Relaxed structures: Sc2AgGeN4

In Sc2AgGeN4, every Ge atom was replaced by Si, Ti or Sn. Each began in the structure of Sc2AgGeN4, and the atoms and the lattice relaxed within its symmetry.

Sc2AgSiN4 (P-6m2), held on the lattice of Sc2AgGeN4, relaxed in PBEsol (Quantum ESPRESSO):
{"group": "P-6m2", "cell": {"a": 3.59, "c": 9.121}, "sites": [["Ag", "1f", "2/3", "1/3", 0.5], ["N", "1c", "1/3", "2/3", 0], ["N", "1d", "1/3", "2/3", 0.5], ["N", "2i", "2/3", "1/3", 0.1974], ["Sc", "2h", "1/3", "2/3", 0.2457], ["Si", "1e", "2/3", "1/3", 0]]}
